Relaxed crystal structures

GdB3O6 (R3), relaxed in r2SCAN:
{"group": "R3", "cell": {"a": 6.811, "c": 6.151}, "sites": [["Gd", "3a", 0, 0, 0], ["B", "9b", 0.1474, 0.4421, 0.2198], ["O", "9b", 0.1073, 0.4057, -0.0184], ["O", "9b", 0.3714, 0.4896, 0.2917]]}

GdLuAl2O6 (Pmn21), relaxed in r2SCAN:
{"group": "Pmn2_1", "cell": {"a": 7.377, "b": 5.328, "c": 5.172}, "sites": [["Gd", "2a", 0, 0.7969, 0.989], ["Lu", "2a", 0, 0.3092, 0.5146], ["Al", "4b", 0.2503, 0.7513, 0.4995], ["O", "2a", 0, 0.2298, 0.0945], ["O", "2a", 0, 0.7247, 0.4223], ["O", "4b", 0.2022, 0.0481, 0.7006], ["O", "4b", 0.2069, 0.5378, 0.7877]]}

GdScAl2O6 (Pmc21), relaxed in r2SCAN:
{"group": "Pmc2_1", "cell": {"a": 7.36, "b": 5.075, "c": 5.291}, "sites": [["Gd", "2a", 0, 0.7342, 0.05], ["Sc", "2b", 0.5, 0.7648, 0.9284], ["Al", "4c", 0.2597, 0.2546, -0.0036], ["O", "2a", 0, 0.8287, 0.4807], ["O", "2b", 0.5, 0.6346, 0.5385], ["O", "4c", 0.2111, 0.4496, 0.2954], ["O", "4c", 0.3125, 0.05, 0.696]]}

Gd2BeSiO6 (R-3), relaxed in r2SCAN:
{"group": "R-3", "cell": {"a": 5.14, "c": 12.436}, "sites": [["Gd", "6c", 0, 0, 0.2498], ["Be", "3a", 0, 0, 0], ["Si", "3b", 0, 0, 0.5], ["O", "18f", 0.5416, 0.9917, 0.2485]]}

Gd2BeB2O7 (P-421m), relaxed in r2SCAN:
{"group": "P-42_1m", "cell": {"a": 7.168, "c": 4.657}, "sites": [["Gd", "4e", 0.3332, 0.1668, 0.5096], ["Be", "2a", 0, 0, 0], ["B", "4e", 0.138, 0.362, 0.9466], ["O", "2c", 0.5, 0, 0.1665], ["O", "4e", 0.1385, 0.3615, 0.255], ["O", "8f", 0.0774, 0.1809, 0.8101]]}

GdAlO3 (Pnma), relaxed in HSE06:
{"group": "Pbnm", "cell": {"a": 5.236, "b": 5.316, "c": 7.435}, "sites": [["Gd", "4c", 0.9905, 0.0425, 0.25], ["Al", "4b", 0.5, 0, 0], ["O", "4c", 0.075, 0.4837, 0.25], ["O", "8d", 0.7138, 0.2868, 0.0399]]}
